Relaxed crystal structures

Ba3Al2HfO8 (P-3m1), relaxed in r2SCAN:
{"group": "P-3m1", "cell": {"a": 5.747, "c": 7.409}, "sites": [["Ba", "1a", 0, 0, 0], ["Ba", "2d", "1/3", "2/3", 0.3196], ["Al", "2d", "1/3", "2/3", 0.7646], ["Hf", "1b", 0, 0, 0.5], ["O", "2d", "1/3", "2/3", 0.9944], ["O", "6i", 0.1688, 0.8312, 0.6672]]}

Ba3Al2ThO8 (P21), relaxed in r2SCAN:
{"group": "P2_1", "cell": {"a": 5.806, "b": 10.06, "c": 7.449, "beta": 89.33}, "sites": [["Ba", "2a", 0.2324, 0.169, 0.4151], ["Ba", "2a", 0.2594, 0.8249, 0.8998], ["Ba", "2a", 0.2398, 0.5555, 0.2577], ["Th", "2a", 0.2758, 0.4406, 0.7649], ["Al", "2a", 0.2349, 0.1629, 0.985], ["Al", "2a", 0.2647, 0.8387, 0.4472], ["O", "2a", 0.1798, 0.1938, 0.7579], ["O", "2a", 0.245, 0.327, 0.0711], ["O", "2a", 0.4856, 0.0792, 0.0561], ["O", "2a", -0.001, 0.0752, 0.081], ["O", "2a", 0.3609, 0.8111, 0.2256], ["O", "2a", 0.2551, 0.6945, 0.5822], ["O", "2a", 0.0003, 0.924, 0.4652], ["O", "2a", 0.4935, 0.9424, 0.5111]]}

Ba3Al2ThO8 (P21), relaxed in PBEsol:
{"group": "P2_1", "cell": {"a": 5.79, "b": 9.953, "c": 7.373, "beta": 89.18}, "sites": [["Ba", "2a", 0.2324, 0.169, 0.4136], ["Ba", "2a", 0.2605, 0.8263, 0.9048], ["Ba", "2a", 0.2358, 0.5548, 0.2562], ["Th", "2a", 0.2746, 0.4439, 0.7614], ["Al", "2a", 0.2364, 0.1647, 0.9821], ["Al", "2a", 0.266, 0.8372, 0.4511], ["O", "2a", 0.1703, 0.1991, 0.7545], ["O", "2a", 0.2474, 0.3294, 0.0727], ["O", "2a", 0.488, 0.0787, 0.0535], ["O", "2a", 1.0016, 0.0734, 0.0809], ["O", "2a", 0.369, 0.809, 0.2276], ["O", "2a", 0.2558, 0.6907, 0.5889], ["O", "2a", 0.0011, 0.9249, 0.4693], ["O", "2a", 0.4942, 0.9436, 0.5161]]}

BaGaAlO4 (P21), relaxed in r2SCAN:
{"group": "P2_1", "cell": {"a": 5.317, "b": 8.851, "c": 9.139, "beta": 90.02}, "sites": [["Ba", "2a", -0.0006, 0.2371, 0.0044], ["Ba", "2a", 0.5017, 0.25, 0.5039], ["Al", "2a", 0.9786, 0.0417, 0.332], ["Al", "2a", 0.5118, 0.053, 0.8302], ["Ga", "2a", 0.0108, 0.9342, 0.6695], ["Ga", "2a", 0.4807, 0.9454, 0.1671], ["O", "2a", 0.8974, 0.2333, 0.321], ["O", "2a", 0.6022, 0.2433, 0.823], ["O", "2a", 0.8265, 0.9599, 0.1797], ["O", "2a", 0.3089, 0.0249, 0.3249], ["O", "2a", 0.8492, 0.9738, 0.4962], ["O", "2a", 0.3149, 0.0301, 0.6781], ["O", "2a", 0.7968, 0.9543, 0.8256], ["O", "2a", 0.3489, 0.0123, 0.9925]]}

BaGaAlO4 (P63), relaxed in r2SCAN:
{"group": "P6_3", "cell": {"a": 9.182, "c": 8.811}, "sites": [["Ba", "2a", 0, 0, 0.2296], ["Ba", "2b", "1/3", "2/3", 0.2561], ["Ba", "2b", "1/3", "2/3", 0.7499], ["Al", "6c", 0.3402, 0.0125, 0.049], ["Ga", "6c", 0.3323, 0.0129, 0.4419], ["O", "6c", 0.3558, 0.0727, 0.2397], ["O", "6c", 0.2338, 0.1046, 0.9619], ["O", "6c", 0.2178, 0.7923, 0.038], ["O", "6c", 0.5478, 0.094, 0.984]]}

Ba2LaLuAl2O8 (P21), relaxed in r2SCAN:
{"group": "P2_1", "cell": {"a": 5.742, "b": 9.639, "c": 7.194, "beta": 90.32}, "sites": [["Ba", "2a", 0.2454, 0.169, 0.4255], ["Ba", "2a", 0.2633, 0.8295, 0.9313], ["La", "2a", 0.2414, 0.5502, 0.2556], ["Lu", "2a", 0.2469, 0.449, 0.7672], ["Al", "2a", 0.2319, 0.1677, 0.9788], ["Al", "2a", 0.2605, 0.8354, 0.4822], ["O", "2a", 0.1036, 0.2142, 0.7655], ["O", "2a", 0.2436, 0.3327, 0.083], ["O", "2a", 0.4996, 0.0821, 0.0224], ["O", "2a", 0.0161, 0.0604, 0.0768], ["O", "2a", 0.4199, 0.8169, 0.2752], ["O", "2a", 0.2567, 0.6676, 0.5867], ["O", "2a", 0.9829, 0.918, 0.492], ["O", "2a", 0.4382, 0.9461, 0.6152]]}

Ba3Al2ThO8 (P21/c), relaxed in r2SCAN:
{"group": "P2_1/c", "cell": {"a": 7.754, "b": 5.871, "c": 10.295, "beta": 89.89}, "sites": [["Th", "2a", 0, 0, 0], ["Ba", "2b", 0.5, 0, 0], ["Ba", "4e", 0.765, 1.0047, 0.3421], ["Al", "4e", 0.2559, 0.0063, 0.327], ["O", "4e", 0.457, 0.1254, 0.3564], ["O", "4e", 0.212, 0.017, 0.1574], ["O", "4e", 0.102, 0.187, 0.4025], ["O", "4e", 0.2135, 0.7269, 0.3893]]}

Ba3Al2ThO8 (Pc), relaxed in r2SCAN:
{"group": "Pn", "cell": {"a": 10.135, "b": 7.464, "c": 5.775, "beta": 88.59}, "sites": [["Ba", "2a", 0.169, 0.4163, 0.24], ["Ba", "2a", 0.8253, 0.8913, 0.2449], ["Ba", "2a", 0.5571, 0.2598, 0.237], ["Th", "2a", 0.4372, 0.77, 0.2653], ["Al", "2a", 0.1616, 0.9874, 0.2411], ["Al", "2a", 0.841, 0.4397, 0.2315], ["O", "2a", 0.1893, 0.7581, 0.1973], ["O", "2a", 0.3251, 0.0725, 0.2558], ["O", "2a", 0.0669, 0.0628, 0.4822], ["O", "2a", 0.0885, 0.0792, 0.9922], ["O", "2a", 0.8129, 0.2166, 0.1479], ["O", "2a", 0.6985, 0.5742, 0.2368], ["O", "2a", 0.9267, 0.4649, 0.4909], ["O", "2a", 0.9427, 0.4983, -0.0074]]}

Ba3Al2ThO8 (P21), relaxed in r2SCAN:
{"group": "P2_1", "cell": {"a": 7.461, "b": 5.848, "c": 9.944, "beta": 91.56}, "sites": [["Ba", "2a", 0.0014, 0, 0.3119], ["Ba", "2a", 0.1497, 0.996, 0.9125], ["Ba", "2a", 0.3293, 0.5153, 0.4179], ["Al", "2a", 0.2478, 0.0155, 0.5907], ["Al", "2a", 0.3018, 0.4958, 0.0779], ["Th", "2a", 0.4945, 0.0181, 0.2005], ["O", "2a", 0.0157, 0.0331, 0.5939], ["O", "2a", 0.184, 0.5178, 0.923], ["O", "2a", 0.2324, 0.2496, 0.1654], ["O", "2a", 0.2646, 0.7391, 0.1771], ["O", "2a", 0.3251, 0.7639, 0.6709], ["O", "2a", 0.337, 0.0205, 0.4273], ["O", "2a", 0.34, 0.2477, 0.683], ["O", "2a", 0.4781, 0.9218, 0.9633]]}
